Relaxed structures from a DFT study of these cases:
- tetrakis(dimethylamido)hafnium adsorbed on a full inhibitor layer of trimethoxy(phenyl)silane (bound by SiPh(OMe)3 + H* → SiC8H11O2* + CH4O; 2.5 per nm²) on amorphous HfO2 with 6.7 OH per nm²
- the reaction Hf(NMe2)4 → HfC8H24N4(H)* (in which the surface's O-H bond parts, with what it took from the surface in brackets; Hf(NMe2)4 = tetrakis(dimethylamido)hafnium) at a full inhibitor layer of trimethoxy(phenyl)silane (bound by SiPh(OMe)3 + H* → SiC8H11O2* + CH4O; 2.5 per nm²) on amorphous HfO2 with 6.7 OH per nm²
- the reaction O-[C8H11O2Si]* + Hf(NMe2)4 → O-Hf(NMe2)3* + [C8H11O2Si]NMe2* (Hf(NMe2)4 = tetrakis(dimethylamido)hafnium) at a full inhibitor layer of trimethoxy(phenyl)silane (bound by SiPh(OMe)3 + H* → SiC8H11O2* + CH4O; 2.5 per nm²) on amorphous HfO2 with 6.7 OH per nm²
- the reaction O-H* + Hf(NMe2)4 → O-Hf(NMe2)3* + HNMe2 (Hf(NMe2)4 = tetrakis(dimethylamido)hafnium) at a full inhibitor layer of trimethoxy(phenyl)silane (bound by SiPh(OMe)3 + H* → SiC8H11O2* + CH4O; 2.5 per nm²) on amorphous HfO2 with 6.7 OH per nm²
- tetrakis(dimethylamido)hafnium adsorbed on a full inhibitor layer of trimethoxy(phenyl)silane (bound by SiPh(OMe)3 + H* → SiC8H11O2* + CH4O; 2.5 per nm²), less one molecule per cell, on amorphous HfO2 with 6.7 OH per nm²
- the reaction Hf(NMe2)4 → HfC8H24N4(H)* (in which the surface's O-H bond parts, with what it took from the surface in brackets; Hf(NMe2)4 = tetrakis(dimethylamido)hafnium) at a full inhibitor layer of trimethoxy(phenyl)silane (bound by SiPh(OMe)3 + H* → SiC8H11O2* + CH4O; 2.5 per nm²), less one molecule per cell, on amorphous HfO2 with 6.7 OH per nm²
- the reaction O-H* + Hf(NMe2)4 → O-Hf(NMe2)3* + HNMe2 (Hf(NMe2)4 = tetrakis(dimethylamido)hafnium) at a full inhibitor layer of trimethoxy(phenyl)silane (bound by SiPh(OMe)3 + H* → SiC8H11O2* + CH4O; 2.5 per nm²), less one molecule per cell, on amorphous HfO2 with 6.7 OH per nm²
- the reaction O-[C8H11O2Si]* + Hf(NMe2)4 → O-Hf(NMe2)3* + [C8H11O2Si]NMe2* (Hf(NMe2)4 = tetrakis(dimethylamido)hafnium) at a full inhibitor layer of trimethoxy(phenyl)silane (bound by SiPh(OMe)3 + H* → SiC8H11O2* + CH4O; 2.5 per nm²), less one molecule per cell, on amorphous HfO2 with 6.7 OH per nm²

They can include metastable forms and reference structures, such as a clean host or a free molecule. Learned potentials proposed many of the starting structures, and made any amorphous part.

A slab (C24H58Hf29N4O67Si2), relaxed in r2SCAN+rVV10 with the first 49 atoms held:
184
Lattice="11.0452 0 0 -0.3012 10.8186 0 0 0 32.5" pbc="T T F"
H 3.936 6.808 6
O 4.147 7.473 6.655
H 0.503 1.544 7.021
H 2.618 3.776 7.005
O 1.034 0.885 7.479
O 1.971 3.436 7.627
H 6.892 8.544 7.691
O 1.544 9.102 7.87
O 9.528 8.735 8.066
Hf 3.057 7.979 8.209
H 4.377 10.627 8.22
O 2.018 6.307 8.3
O 4.565 9.685 8.312
O 6.901 8.257 8.61
Hf -0.088 9.996 8.559
O 10.165 4.413 8.75
Hf 2.333 1.742 8.914
O 4.261 1.958 8.916
Hf 1.026 4.792 8.981
H 6.879 6.044 8.958
O 9.872 0.572 9.287
O 6.962 5.309 9.578
O 7.571 2.533 9.751
Hf 8.725 8.243 9.782
O 1.72 0.124 9.932
Hf 5.617 9.168 10.042
O 1.548 3.061 10.13
Hf 8.717 4.309 10.109
O 3.958 7.954 10.117
Hf 5.618 2.347 10.356
O 9.403 6.454 10.389
O 10.53 9.066 10.431
O 5.564 0.263 10.567
Hf 8.797 1.012 10.78
O 7.66 9.826 10.836
O 0.983 5.385 10.872
O 5.046 4.194 10.951
O 6.887 7.56 10.973
O 9.74 2.813 11.216
Hf 6.206 5.764 11.69
O 1.466 8.172 11.661
Hf 0.733 10.249 11.7
Hf -0.152 6.857 11.828
Hf 0.517 3.438 11.92
O 7.726 4.499 11.956
O 4.279 2.079 12.061
O 6.846 1.814 12.203
Hf 3.387 7.977 12.179
O 5.192 9.052 12.168
O 9.967 0.17 12.256
O 0.99 1.482 12.34
O 4.179 6.116 12.334
O 2.802 10.172 12.549
Hf 5.164 0.303 12.634
O 10.291 5.036 12.592
Hf 4.018 3.998 12.752
O 9.406 8.108 12.777
Hf 7.381 8.686 12.76
O 2.082 3.879 13.164
O 6.785 6.86 13.492
O 6.683 10.455 13.508
Hf 7.478 3.135 13.621
O 5.762 4.24 13.591
O 0.459 9.909 13.721
O 0.377 6.872 13.905
Hf 10.79 1.071 13.989
O -0.075 3.157 14.232
O 3.029 8.113 14.235
O 8.853 1.728 14.257
O 4.399 0.232 14.516
Hf 10.199 5.153 14.575
Hf 10.148 8.602 14.73
Hf 2.255 10.088 14.731
O 8.274 4.679 14.823
H 5.741 4.922 14.838
O 7.962 8.776 14.846
O 3.186 5.199 15.009
O 1.584 1.228 15.074
O 6.566 1.888 15.133
Hf 7.915 0.137 15.153
Hf 1.862 3.33 15.162
O 3.892 2.871 15.312
Hf 1.916 6.803 15.346
O 9.639 10.526 15.354
Hf 7.378 6.723 15.455
O 9.444 6.858 15.599
O 0.723 5.056 15.822
O 5.811 5.362 15.764
O 1.004 8.612 15.839
Hf 4.935 1.332 16.109
O 6.208 7.949 16.604
O 3.115 10.576 16.719
O 6.185 10.661 16.664
Hf 4.179 4.721 16.782
H 6.055 9.678 16.777
H 5.458 7.522 17.033
O 2.928 6.489 17.161
O 2.337 3.651 17.258
O 5.016 2.88 17.586
H 1.658 4.269 17.558
H 9.491 4.695 17.709
O 7.761 5.831 17.77
H 3.058 7.191 17.823
H 9.742 6.443 17.884
C 9.12 5.604 18.192
Si 2.558 10.354 18.22
H 1.108 1.931 18.333
C 9.292 0.12 18.401
H 8.214 0.245 18.38
C 0.464 1.058 18.38
C 10.13 1.229 18.382
H 9.71 2.229 18.362
O 5.15 5.629 18.352
H 0.282 8.488 18.429
H 8.883 8.788 18.414
C -0.133 9.491 18.434
C 9.535 9.657 18.425
C 0.729 10.596 18.402
H 5.343 2.858 18.49
H 7.412 2.916 18.718
O 2.943 8.817 18.705
Si 6.597 5.81 18.997
O 3.749 0.574 19.127
H 0.379 4.964 19.072
H 6.886 9.068 19.142
H 5.251 8.402 19.197
H 9.176 5.48 19.277
H 3.08 2.438 19.716
C 6.206 8.442 19.722
C 7.287 3.126 19.779
H 1.955 4.532 19.765
H 1.384 6.206 19.82
C 1.063 5.163 19.915
O 6.756 7.148 19.915
C 2.802 8.492 20.093
C 3.341 1.468 20.15
C 7.003 4.435 20.197
H 3.234 7.503 20.251
H 7.65 1.085 20.356
H 1.748 8.481 20.387
H 10.089 3.465 20.526
H 2.475 1.084 20.7
C 7.429 2.09 20.697
H 9.157 8.385 20.694
H 6.056 8.896 20.705
H 3.341 9.209 20.72
H 4.176 1.599 20.844
H 0.591 2.808 21.08
N 0.432 4.919 21.192
C 10.891 3.599 21.269
H -0.104 10.022 21.31
C 6.906 4.669 21.575
H 3.54 5.346 21.643
H 9.071 6.854 21.567
C 9.32 7.917 21.673
H 6.707 5.676 21.925
C 7.312 2.345 22.058
H 4.502 6.77 22.07
N 10.684 8.089 22.139
H 10.456 3.433 22.256
C -0.002 9.484 22.266
H 8.589 8.355 22.373
C 7.061 3.64 22.496
C 3.78 6.033 22.458
Hf 0.603 6.359 22.622
H 1.035 9.586 22.599
H 7.427 1.538 22.773
N 2.587 6.665 22.967
H 10.402 10.001 22.998
H 4.303 5.456 23.239
H 6.981 3.85 23.557
H 3.489 8.443 23.701
C 2.873 7.595 24.041
N 10.769 5.597 24.288
H 8.976 6.681 24.251
H 1.945 8.014 24.453
H 1.397 4.37 24.618
H 8.834 5.051 24.936
C 9.488 5.935 24.863
H 3.407 7.11 24.874
H 10.899 3.652 25.114
C 0.422 4.595 25.065
H 9.591 6.345 25.88
H 0.599 4.926 26.1

A slab (C16H34Hf28O67Si2), relaxed in r2SCAN+rVV10 with the first 49 atoms held:
147
Lattice="11.0452 0 0 -0.3012 10.8186 0 0 0 30" pbc="T T F"
H 3.936 6.808 6
O 4.147 7.473 6.655
H 0.503 1.544 7.021
H 2.618 3.776 7.005
O 1.034 0.885 7.479
O 1.971 3.436 7.627
H 6.892 8.544 7.691
O 1.544 9.102 7.87
O 9.528 8.735 8.066
Hf 3.057 7.979 8.209
H 4.377 10.627 8.22
O 2.018 6.307 8.3
O 4.565 9.685 8.312
O 6.901 8.257 8.61
Hf -0.088 9.996 8.559
O 10.165 4.413 8.75
Hf 2.333 1.742 8.914
O 4.261 1.958 8.916
Hf 1.026 4.792 8.981
H 6.879 6.044 8.958
O 9.872 0.572 9.287
O 6.962 5.309 9.578
O 7.571 2.533 9.751
Hf 8.725 8.243 9.782
O 1.72 0.124 9.932
Hf 5.617 9.168 10.042
O 1.548 3.061 10.13
Hf 8.717 4.309 10.109
O 3.958 7.954 10.117
Hf 5.618 2.347 10.356
O 9.403 6.454 10.389
O 10.53 9.066 10.431
O 5.564 0.263 10.567
Hf 8.797 1.012 10.78
O 7.66 9.826 10.836
O 0.983 5.385 10.872
O 5.046 4.194 10.951
O 6.887 7.56 10.973
O 9.74 2.813 11.216
Hf 6.206 5.764 11.69
O 1.466 8.172 11.661
Hf 0.733 10.249 11.7
Hf -0.152 6.857 11.828
Hf 0.517 3.438 11.92
O 7.726 4.499 11.956
O 4.279 2.079 12.061
O 6.846 1.814 12.203
Hf 3.387 7.977 12.179
O 5.192 9.052 12.168
O 9.968 0.171 12.256
O 0.99 1.482 12.34
O 4.177 6.116 12.332
Hf 5.165 0.303 12.635
O 10.291 5.035 12.589
O 2.803 10.174 12.552
Hf 4.016 3.999 12.749
O 9.407 8.106 12.778
Hf 7.382 8.686 12.76
O 2.082 3.877 13.165
O 6.786 6.861 13.489
O 6.681 10.454 13.511
Hf 7.478 3.134 13.62
O 5.761 4.238 13.587
O 0.46 9.91 13.723
O 0.378 6.873 13.902
Hf 10.791 1.07 13.988
O -0.075 3.157 14.233
O 3.029 8.117 14.237
O 8.852 1.725 14.254
O 4.4 0.237 14.521
Hf 10.202 5.154 14.571
Hf 10.15 8.603 14.733
Hf 2.257 10.092 14.733
O 8.276 4.68 14.814
H 5.738 4.929 14.826
O 7.963 8.775 14.844
O 3.187 5.2 15.006
O 1.583 1.231 15.077
O 6.568 1.889 15.136
Hf 7.917 0.135 15.154
Hf 1.863 3.333 15.164
O 3.889 2.871 15.323
Hf 1.917 6.807 15.344
O 9.64 10.527 15.361
Hf 7.387 6.718 15.452
O 9.449 6.856 15.602
O 0.727 5.059 15.817
O 5.808 5.37 15.751
O 1.002 8.613 15.842
Hf 4.939 1.334 16.114
O 6.256 7.933 16.645
O 3.113 10.575 16.726
O 6.191 10.664 16.67
Hf 4.181 4.732 16.778
H 6.069 9.684 16.801
H 5.519 7.499 17.091
O 2.92 6.489 17.16
O 2.333 3.671 17.272
H 9.518 4.628 17.497
O 5.017 2.888 17.589
H 1.659 4.305 17.55
O 7.781 5.718 17.736
H 3.054 7.2 17.812
H 9.757 6.325 17.954
C 9.14 5.443 18.119
H 1.095 1.92 18.233
Si 2.544 10.344 18.223
C 0.451 1.051 18.332
H 9.701 2.227 18.316
O 5.166 5.672 18.324
C 10.118 1.227 18.368
C 0.713 10.591 18.396
C 9.278 0.123 18.465
H 8.201 0.253 18.468
H 5.395 2.876 18.475
H 0.262 8.489 18.51
C -0.15 9.492 18.498
C 9.517 9.661 18.532
H 8.866 8.794 18.598
H 7.531 2.888 18.749
O 2.917 8.799 18.701
Si 6.625 5.782 18.961
O 3.726 0.541 19.161
H 9.192 5.14 19.168
H 5.236 8.29 19.248
H 6.806 9.095 19.194
H 3.08 2.465 19.563
C 7.259 3.085 19.783
O 6.862 7.13 19.846
C 6.199 8.379 19.752
C 3.304 1.532 20.086
C 2.755 8.44 20.076
C 6.906 4.386 20.17
H 3.135 7.425 20.205
H 7.549 1.04 20.381
H 1.701 8.468 20.366
H 2.414 1.212 20.636
C 7.274 2.038 20.699
H 3.323 9.115 20.721
H 4.118 1.704 20.793
H 6.04 8.761 20.764
C 6.591 4.599 21.519
H 6.33 5.599 21.847
C 6.946 2.273 22.029
C 6.61 3.557 22.439
H 6.961 1.457 22.742
H 6.365 3.749 23.478

A slab (C24H58Hf29N4O67Si2), relaxed in r2SCAN+rVV10 with the first 49 atoms held:
184
Lattice="11.0452 0 0 -0.3012 10.8186 0 0 0 32.5" pbc="T T F"
H 3.936 6.808 6
O 4.147 7.473 6.655
H 0.503 1.544 7.021
H 2.618 3.776 7.005
O 1.034 0.885 7.479
O 1.971 3.436 7.627
H 6.892 8.544 7.691
O 1.544 9.102 7.869
O 9.528 8.735 8.066
Hf 3.057 7.979 8.209
H 4.377 10.627 8.22
O 2.018 6.307 8.3
O 4.565 9.685 8.312
O 6.901 8.257 8.61
Hf -0.088 9.996 8.559
O 10.165 4.413 8.75
Hf 2.333 1.742 8.914
O 4.261 1.958 8.916
Hf 1.026 4.792 8.981
H 6.879 6.044 8.958
O 9.872 0.572 9.287
O 6.962 5.309 9.578
O 7.571 2.533 9.751
Hf 8.725 8.243 9.782
O 1.72 0.124 9.932
Hf 5.617 9.168 10.042
O 1.548 3.061 10.13
Hf 8.717 4.309 10.109
O 3.958 7.954 10.117
Hf 5.618 2.347 10.356
O 9.403 6.454 10.389
O 10.53 9.066 10.431
O 5.564 0.263 10.567
Hf 8.797 1.012 10.78
O 7.66 9.826 10.836
O 0.983 5.385 10.872
O 5.046 4.194 10.951
O 6.887 7.56 10.973
O 9.74 2.813 11.216
Hf 6.206 5.764 11.69
O 1.466 8.172 11.661
Hf 0.733 10.249 11.7
Hf -0.152 6.857 11.828
Hf 0.517 3.438 11.92
O 7.726 4.499 11.956
O 4.279 2.079 12.061
O 6.846 1.814 12.203
Hf 3.387 7.977 12.179
O 5.192 9.052 12.168
O 9.978 0.178 12.248
O 1.009 1.506 12.361
O 4.148 6.133 12.382
O 10.297 5.042 12.601
O 2.801 10.184 12.563
Hf 5.161 0.313 12.65
O 9.402 8.113 12.748
Hf 4.026 3.923 12.779
Hf 7.365 8.692 12.758
O 2.064 4.104 13.226
O 6.776 6.884 13.476
O 6.645 10.465 13.526
Hf 7.427 3.188 13.617
O 5.775 4.362 13.555
O 0.441 9.916 13.733
O 0.39 6.904 13.908
Hf 10.719 1.062 13.973
O -0.079 3.138 14.222
O 8.799 1.737 14.266
O 2.998 8.138 14.279
O 4.376 0.337 14.536
Hf 10.289 5.162 14.571
O 8.326 4.703 14.748
Hf 10.095 8.611 14.702
Hf 2.271 10.137 14.706
O 3.853 2.993 14.759
O 7.974 8.793 14.796
O 1.529 1.209 15.059
O 6.489 1.989 15.121
Hf 1.88 3.214 15.116
H 5.564 4.991 15.079
Hf 7.837 0.176 15.169
Hf 7.402 6.672 15.422
O 9.584 10.558 15.384
Hf 1.867 6.982 15.478
O 9.498 6.848 15.573
O 0.974 5.03 15.716
O 5.747 5.486 15.912
O 0.917 8.639 15.928
Hf 4.777 1.605 16.12
O 2.932 10.643 16.648
O 6.386 0.041 16.667
O 6.546 7.953 16.719
H 0.491 0.691 16.906
H 6.31 3.559 16.862
H 8.26 3.584 16.869
O 3.125 6.323 16.85
H 5.939 9.924 16.911
O 2.896 3.186 17.024
H 9.793 4.447 17.062
O 5.54 3.219 17.338
H 5.971 7.508 17.356
C 8.795 4.301 17.493
O 8.107 5.545 17.537
H 9.305 1.329 17.733
Hf 4.382 5.023 17.687
H 10.576 6.287 17.799
H 9.05 8.36 17.792
H 2.454 2.973 17.856
C 0.321 0.774 17.969
H 4.319 8.335 17.954
Si 2.72 10.757 18.24
O 4.231 1.09 18.394
C 10.106 1.118 18.437
H 0.243 3.837 18.38
H 1.764 5.616 18.366
H 8.931 3.897 18.495
H 0.51 7.582 18.501
H 7.832 9.414 18.534
O 5.824 6.09 18.606
C 0.048 6.615 18.705
C 8.585 8.65 18.738
C 1.366 0.488 18.856
Si 7.387 6.107 18.959
C 4.302 8.748 18.964
N 1.079 5.662 19.119
H 5.175 9.394 19.115
O 3.083 9.474 19.156
C 0.53 4.311 19.322
O 3.54 4.805 19.411
O 7.995 7.541 19.389
H 9.35 9.065 19.398
H 5.892 1.4 19.55
H 10.364 6.735 19.502
C 4.808 1.461 19.65
H 6.532 3.411 19.652
H 4.324 7.935 19.688
C 9.859 1.174 19.802
H 1.272 3.66 19.801
H 4.505 2.476 19.912
H 10.701 4.373 19.971
C 1.1 0.542 20.232
H 8.876 1.437 20.171
H 4.48 0.762 20.424
C 7.798 4.981 20.383
H 0.904 8.358 20.432
C 7.17 3.732 20.468
C 10.879 0.877 20.699
H 1.879 0.293 20.946
Hf 2.506 5.605 21.022
H 5.441 5.49 21.178
H 5.994 7.163 21.26
H 9.097 6.348 21.426
C 0.501 8.083 21.407
H 10.443 8.131 21.354
C 8.61 5.38 21.451
H 6.811 1.965 21.64
C 7.324 2.919 21.582
C 5.337 6.417 21.737
H 10.682 0.902 21.764
N 3.96 6.847 21.75
N 0.995 6.803 21.858
H 4.449 8.891 21.925
H 0.797 8.887 22.103
H 0.4 3.665 22.289
N 2.481 3.974 22.259
H 4.58 3.917 22.436
C 3.843 8.117 22.428
H 2.812 8.459 22.449
H 1.37 2.216 22.597
H 3.784 2.347 22.618
C 8.134 3.334 22.635
C 8.779 4.562 22.564
C 1.313 3.3 22.768
C 3.689 3.426 22.834
H 5.729 6.252 22.754
C 0.69 6.665 23.27
H 9.407 4.891 23.382
H 8.253 2.706 23.51
H 10.652 6.752 23.46
H 4.211 8.056 23.464
H 1.027 5.705 23.662
H 1.195 3.442 23.856
H 3.711 3.537 23.93
H 1.171 7.456 23.87

A slab (C22H51Hf29N3O67Si2), relaxed in r2SCAN+rVV10 with the first 49 atoms held:
174
Lattice="11.0452 0 0 -0.3012 10.8186 0 0 0 32.5" pbc="T T F"
H 3.936 6.808 6
O 4.147 7.473 6.655
H 0.503 1.544 7.021
H 2.618 3.776 7.005
O 1.034 0.885 7.479
O 1.971 3.436 7.627
H 6.892 8.544 7.691
O 1.544 9.102 7.869
O 9.528 8.735 8.066
Hf 3.057 7.979 8.209
H 4.377 10.627 8.22
O 2.018 6.307 8.3
O 4.565 9.685 8.312
O 6.901 8.257 8.61
Hf -0.088 9.996 8.559
O 10.165 4.413 8.75
Hf 2.333 1.742 8.914
O 4.261 1.958 8.916
Hf 1.026 4.792 8.981
H 6.879 6.044 8.958
O 9.872 0.572 9.287
O 6.962 5.309 9.578
O 7.571 2.533 9.751
Hf 8.725 8.243 9.782
O 1.72 0.124 9.932
Hf 5.617 9.168 10.042
O 1.548 3.061 10.13
Hf 8.717 4.309 10.109
O 3.958 7.954 10.117
Hf 5.618 2.347 10.356
O 9.403 6.454 10.389
O 10.53 9.066 10.431
O 5.564 0.263 10.567
Hf 8.797 1.012 10.78
O 7.66 9.826 10.836
O 0.983 5.385 10.872
O 5.046 4.194 10.951
O 6.887 7.56 10.973
O 9.74 2.813 11.216
Hf 6.206 5.764 11.69
O 1.466 8.172 11.661
Hf 0.733 10.249 11.7
Hf -0.152 6.857 11.828
Hf 0.517 3.438 11.92
O 7.726 4.499 11.956
O 4.279 2.079 12.061
O 6.846 1.814 12.203
Hf 3.387 7.977 12.179
O 5.192 9.052 12.168
O 9.986 0.182 12.245
O 1.017 1.508 12.368
O 4.156 6.136 12.386
Hf 5.173 0.316 12.643
O 10.289 5.043 12.605
O 2.799 10.188 12.557
O 9.397 8.121 12.742
Hf 4.03 3.922 12.782
Hf 7.364 8.685 12.757
O 2.068 4.108 13.22
O 6.794 6.873 13.487
O 6.657 10.461 13.514
Hf 7.441 3.191 13.617
O 5.783 4.361 13.558
O 0.441 9.917 13.732
O 0.375 6.907 13.901
Hf 10.728 1.062 13.982
O -0.078 3.138 14.206
O 8.809 1.737 14.251
O 2.976 8.146 14.268
O 4.382 0.331 14.521
Hf 10.272 5.151 14.578
Hf 10.089 8.615 14.693
Hf 2.27 10.147 14.697
O 3.857 2.991 14.75
O 8.326 4.67 14.822
O 7.967 8.792 14.806
O 1.521 1.21 15.081
O 6.496 1.971 15.088
Hf 1.875 3.213 15.107
H 5.609 4.983 15.054
Hf 7.842 0.184 15.155
O 9.581 10.552 15.384
Hf 7.392 6.709 15.45
Hf 1.838 6.983 15.456
O 9.484 6.858 15.564
O 0.958 5.027 15.703
O 5.761 5.471 15.904
O 0.898 8.641 15.931
Hf 4.799 1.593 16.094
O 2.956 10.651 16.626
O 6.395 0.029 16.652
O 3.168 6.301 16.729
O 6.413 8.006 16.655
H 6.38 3.535 16.847
H 5.944 9.895 16.843
O 2.91 3.201 16.995
H 5.767 7.559 17.217
O 5.587 3.208 17.294
H 8.89 3.948 17.279
H 10.039 5.325 17.316
H -0.082 10.425 17.402
Hf 4.347 4.972 17.557
O 8.057 5.809 17.656
H 2.442 3.057 17.831
C 9.151 4.888 17.773
H 4.017 8.387 17.774
H 8.899 8.429 18.013
C 0.221 0.407 18.133
H 9.136 0.67 18.051
Si 3.015 0.039 18.202
O 4.304 1.096 18.364
H 0.968 6.194 18.442
C 10.069 1.015 18.488
O 5.645 6.136 18.562
H 7.64 9.557 18.559
C 1.429 0.837 18.697
H 0.816 7.94 18.741
H 9.378 4.69 18.819
C 4.04 8.668 18.827
C 8.341 8.784 18.886
Si 7.171 6.267 19.018
H 5.005 9.124 19.076
O 2.956 9.553 19.129
C 0.623 6.943 19.162
H 6.109 1.28 19.317
O 3.487 4.623 19.316
H 10.578 6.837 19.269
C 10.052 2.049 19.416
H 3.924 7.77 19.428
O 7.638 7.735 19.52
C 5.046 1.307 19.562
C 1.4 1.898 19.613
H 9.044 9.212 19.603
H 9.114 2.506 19.708
H 6.317 3.565 19.704
H 2.319 2.277 20.049
H 4.785 2.28 19.976
C 0.199 2.501 19.972
H 4.814 0.519 20.283
N 1.291 6.762 20.434
C 6.955 3.885 20.518
C 7.548 5.149 20.451
H 0.203 3.32 20.683
Hf 2.815 5.52 20.916
H 0.991 8.752 21.082
C 0.829 7.719 21.421
C 8.377 5.544 21.506
H 8.83 6.529 21.483
H 3.516 8.601 21.462
H 6.71 2.061 21.636
C 7.175 3.041 21.6
H 10.799 7.6 21.627
H 5.26 8.459 21.747
H 3.897 2.888 21.965
N 4.169 6.658 21.951
C 4.27 8.096 22.069
N 2.211 4.106 22.267
H 1.363 7.593 22.369
H 2.452 2.012 22.497
C 3.013 2.954 22.609
C 7.995 3.455 22.644
C 8.594 4.708 22.595
H 5.066 4.92 22.746
H 6.116 6.332 22.713
H 0.482 5.12 22.87
C 5.08 6.006 22.871
H 0.383 3.364 23.044
C 1.06 4.229 23.131
H 4.131 8.421 23.113
H 9.22 5.039 23.415
H 8.163 2.804 23.494
H 3.373 2.997 23.649
H 4.821 6.222 23.92
H 1.349 4.309 24.191

A slab (C16H34Hf28O67Si2), relaxed in r2SCAN+rVV10 with the first 49 atoms held:
147
Lattice="11.0452 0 0 -0.3012 10.8186 0 0 0 30" pbc="T T F"
H 3.936 6.808 6
O 4.147 7.473 6.655
H 0.503 1.544 7.021
H 2.618 3.776 7.005
O 1.034 0.885 7.479
O 1.971 3.436 7.627
H 6.892 8.544 7.691
O 1.544 9.102 7.87
O 9.528 8.735 8.066
Hf 3.057 7.979 8.209
H 4.377 10.627 8.22
O 2.018 6.307 8.3
O 4.565 9.685 8.312
O 6.901 8.257 8.61
Hf -0.088 9.996 8.559
O 10.165 4.413 8.75
Hf 2.333 1.742 8.914
O 4.261 1.958 8.916
Hf 1.026 4.792 8.981
H 6.879 6.044 8.958
O 9.872 0.572 9.287
O 6.962 5.309 9.578
O 7.571 2.533 9.751
Hf 8.725 8.243 9.782
O 1.72 0.124 9.932
Hf 5.617 9.168 10.042
O 1.548 3.061 10.13
Hf 8.717 4.309 10.109
O 3.958 7.954 10.117
Hf 5.618 2.347 10.356
O 9.403 6.454 10.389
O 10.53 9.066 10.431
O 5.564 0.263 10.567
Hf 8.797 1.012 10.78
O 7.66 9.826 10.836
O 0.983 5.385 10.872
O 5.046 4.194 10.951
O 6.887 7.56 10.973
O 9.74 2.813 11.216
Hf 6.206 5.764 11.69
O 1.466 8.172 11.661
Hf 0.733 10.249 11.7
Hf -0.152 6.857 11.828
Hf 0.517 3.438 11.92
O 7.726 4.499 11.956
O 4.279 2.079 12.061
O 6.846 1.814 12.203
Hf 3.387 7.977 12.179
O 5.192 9.052 12.168
O 9.964 0.17 12.262
O 0.991 1.479 12.349
O 4.178 6.115 12.331
O 2.808 10.166 12.548
Hf 5.178 0.313 12.64
O 10.296 5.031 12.589
Hf 4.007 4 12.735
O 9.414 8.101 12.774
Hf 7.39 8.685 12.751
O 2.084 3.847 13.183
O 6.786 6.868 13.487
O 6.679 10.449 13.499
Hf 7.462 3.134 13.639
O 5.739 4.233 13.602
O 0.454 9.914 13.722
O 0.392 6.858 13.904
Hf 10.794 1.076 13.997
O 8.853 1.732 14.248
O 3.01 8.105 14.236
O -0.071 3.159 14.255
O 4.382 0.323 14.502
Hf 10.207 5.148 14.572
Hf 10.161 8.602 14.738
Hf 2.279 10.082 14.686
O 8.278 4.679 14.81
H 5.731 4.995 14.806
O 7.967 8.781 14.833
O 3.175 5.186 15.02
Hf 7.908 0.142 15.139
O 1.57 1.226 15.12
O 6.56 1.859 15.139
Hf 1.868 3.341 15.205
O 3.876 2.856 15.427
Hf 1.91 6.811 15.385
O 9.634 10.539 15.392
Hf 7.401 6.75 15.453
O 9.456 6.854 15.595
O 5.798 5.456 15.722
O 0.724 5.062 15.849
O 0.954 8.589 15.847
Hf 4.944 1.312 16.184
O 3.177 10.304 16.584
O 6.366 7.963 16.732
O 6.247 10.653 16.697
Hf 4.223 4.726 16.765
H 6.163 9.664 16.834
H 0.656 0.363 17.243
O 2.996 6.513 17.179
O 2.382 3.678 17.318
H 5.692 7.534 17.273
O 5.308 3.014 17.456
H 9.863 5.249 17.55
H 1.717 4.279 17.672
O 7.846 5.69 17.745
H 3.271 7.117 17.881
H 9.103 10.753 18.016
C 0.193 10.6 18.145
H 5.852 3.031 18.249
C 9.202 5.786 18.229
Si 2.999 10.208 18.17
H 9.514 6.832 18.268
O 5.226 5.638 18.356
O 4.054 0.847 18.465
H 8.367 3.009 18.569
C 9.942 10.357 18.577
O 3.864 8.988 18.837
C 1.284 10.051 18.83
Si 6.694 5.561 18.956
H 9.285 5.339 19.224
H 5.79 9.673 19.242
H 3.698 2.62 19.437
C 7.856 2.947 19.527
C 3.995 1.6 19.678
C 9.711 9.578 19.706
C 4.939 9.214 19.753
C 7.01 3.988 19.928
H 8.729 1.046 20.013
O 6.911 6.777 20.034
C 1.037 9.271 19.966
H 8.693 9.378 20.024
H 5.246 8.25 20.149
H 4.975 1.598 20.155
C 8.058 1.832 20.336
H 3.256 1.162 20.355
C 10.785 9.047 20.412
H 1.869 8.813 20.492
H 4.621 9.867 20.574
H 8.84 7.099 20.725
C 7.838 6.87 21.095
C 6.365 3.862 21.169
H 10.614 8.443 21.297
H 5.698 4.652 21.503
C 7.417 1.737 21.565
H 7.882 5.946 21.681
H 7.517 7.683 21.753
C 6.566 2.755 21.983
H 7.585 0.872 22.197
H 6.059 2.684 22.938
